Relaxed structures: Fm-3m Ni(111) on Fm-3m NaBr(100)

10 cells of Ni(111) on 3 of NaBr(100), with [1-21] along [011]; the film is strained by +1.9% and −2.0% in the plane and +0.1% along its normal. The learned potential PET-MAD placed the film on the substrate, for up to three pairs of terminations. DFT then relaxed up to 6 Å on each side of the interface, with the rest of the substrate held and the rest of the film rigid, and the same atoms of each slab alone.

The interface (Br21Na21Ni60), relaxed in r2SCAN+rVV10:
102
Lattice="4.165 0 0 0 12.4949 0 0 0 44.8" pbc="T T F"
Br 2.084 2.077 7.19
Br 2.084 6.242 7.19
Br 2.084 10.407 7.19
Na 0.003 4.162 7.32
Na 0.003 8.327 7.32
Na 0.003 12.492 7.32
Na 2.091 2.085 10.181
Br 0 4.162 10.219
Na 2.091 6.25 10.181
Br 0 8.327 10.219
Na 2.091 10.415 10.181
Br 0 12.492 10.219
Na 0 0 13.151
Br 2.083 2.083 13.151
Na 0 4.165 13.151
Br 2.083 6.247 13.151
Na 0 8.33 13.151
Br 2.083 10.412 13.151
Br 0 0 16.096
Na 2.083 2.083 16.096
Br 0 4.165 16.096
Na 2.083 6.247 16.096
Br 0 8.33 16.096
Na 2.083 10.412 16.096
Na 0 0 19.041
Br 2.083 2.083 19.041
Na 0 4.165 19.041
Br 2.083 6.247 19.041
Na 0 8.33 19.041
Br 2.083 10.412 19.041
Na 2.061 2.078 21.965
Br 4.141 4.162 21.978
Na 2.064 6.249 21.959
Br 4.15 8.324 21.954
Na 2.067 10.404 21.951
Br 4.146 12.493 21.968
Br 2.049 2.067 24.895
Na 4.147 4.168 24.899
Br 2.063 6.268 24.885
Na 0 8.33 24.88
Br 2.074 10.382 24.86
Na 4.155 12.465 24.892
Ni 1.571 1.983 27.524
Ni 1.57 6.976 27.551
Ni 1.57 9.484 27.572
Ni 1.567 11.983 27.641
Ni 3.648 0.726 27.693
Ni 3.647 3.24 27.687
Ni 1.567 4.477 27.651
Ni 3.646 5.724 27.66
Ni 3.65 8.232 27.703
Ni 3.646 10.734 27.653
Ni 0.893 0.744 29.592
Ni 2.958 1.983 29.625
Ni 0.891 3.22 29.596
Ni 2.97 4.484 29.632
Ni 0.884 5.74 29.602
Ni 2.962 6.981 29.623
Ni 0.9 8.228 29.573
Ni 2.964 9.48 29.625
Ni 0.882 10.723 29.604
Ni 2.969 11.976 29.631
Ni 2.302 0.732 31.601
Ni 0.224 1.982 31.605
Ni 2.302 3.233 31.601
Ni 0.222 4.481 31.611
Ni 2.301 5.731 31.6
Ni 0.224 6.984 31.605
Ni 2.301 8.23 31.599
Ni 0.223 9.477 31.605
Ni 2.301 10.729 31.6
Ni 0.222 11.979 31.61
Ni 3.734 0.733 33.605
Ni 1.652 1.983 33.605
Ni 3.734 3.232 33.605
Ni 1.652 4.482 33.605
Ni 3.734 5.731 33.605
Ni 1.652 6.981 33.605
Ni 3.734 8.23 33.605
Ni 1.652 9.48 33.605
Ni 3.734 10.729 33.605
Ni 1.652 11.979 33.605
Ni 0.958 0.733 35.609
Ni 3.04 1.983 35.609
Ni 0.958 3.232 35.609
Ni 3.04 4.482 35.609
Ni 0.958 5.731 35.609
Ni 3.04 6.981 35.609
Ni 0.958 8.23 35.609
Ni 3.04 9.48 35.609
Ni 0.958 10.729 35.609
Ni 3.04 11.979 35.609
Ni 2.346 0.733 37.613
Ni 0.264 1.983 37.613
Ni 2.346 3.232 37.613
Ni 0.264 4.482 37.613
Ni 2.346 5.731 37.613
Ni 0.264 6.981 37.613
Ni 2.346 8.23 37.613
Ni 0.264 9.48 37.613
Ni 2.346 10.729 37.613
Ni 0.264 11.979 37.613

The strained slab of Fm-3m Ni(111) alone (Ni60), relaxed in r2SCAN+rVV10:
60
Lattice="4.165 0 0 0 12.4949 0 0 0 23.04" pbc="T T F"
Ni 3.629 0.738 6.539
Ni 1.547 1.988 6.539
Ni 3.629 3.237 6.539
Ni 1.547 4.487 6.539
Ni 3.629 5.736 6.539
Ni 1.547 6.986 6.539
Ni 3.629 8.235 6.539
Ni 1.547 9.485 6.539
Ni 3.629 10.734 6.539
Ni 1.547 11.984 6.539
Ni 0.866 0.738 8.519
Ni 2.949 1.988 8.519
Ni 0.866 3.237 8.519
Ni 2.949 4.487 8.519
Ni 0.866 5.736 8.519
Ni 2.949 6.986 8.519
Ni 0.866 8.235 8.519
Ni 2.949 9.485 8.519
Ni 0.866 10.734 8.519
Ni 2.949 11.984 8.519
Ni 2.269 0.738 10.516
Ni 0.186 1.988 10.516
Ni 2.269 3.237 10.516
Ni 0.186 4.487 10.516
Ni 2.269 5.736 10.516
Ni 0.186 6.986 10.516
Ni 2.269 8.235 10.516
Ni 0.186 9.485 10.516
Ni 2.269 10.734 10.516
Ni 0.186 11.984 10.516
Ni 3.666 0.738 12.522
Ni 1.584 1.988 12.522
Ni 3.666 3.237 12.522
Ni 1.584 4.487 12.522
Ni 3.666 5.736 12.522
Ni 1.584 6.986 12.522
Ni 3.666 8.235 12.522
Ni 1.584 9.485 12.522
Ni 3.666 10.734 12.522
Ni 1.584 11.984 12.522
Ni 0.89 0.738 14.526
Ni 2.972 1.988 14.526
Ni 0.89 3.237 14.526
Ni 2.972 4.487 14.526
Ni 0.89 5.736 14.526
Ni 2.972 6.986 14.526
Ni 0.89 8.235 14.526
Ni 2.972 9.485 14.526
Ni 0.89 10.734 14.526
Ni 2.972 11.984 14.526
Ni 2.278 0.738 16.53
Ni 0.195 1.988 16.53
Ni 2.278 3.237 16.53
Ni 0.195 4.487 16.53
Ni 2.278 5.736 16.53
Ni 0.195 6.986 16.53
Ni 2.278 8.235 16.53
Ni 0.195 9.485 16.53
Ni 2.278 10.734 16.53
Ni 0.195 11.984 16.53
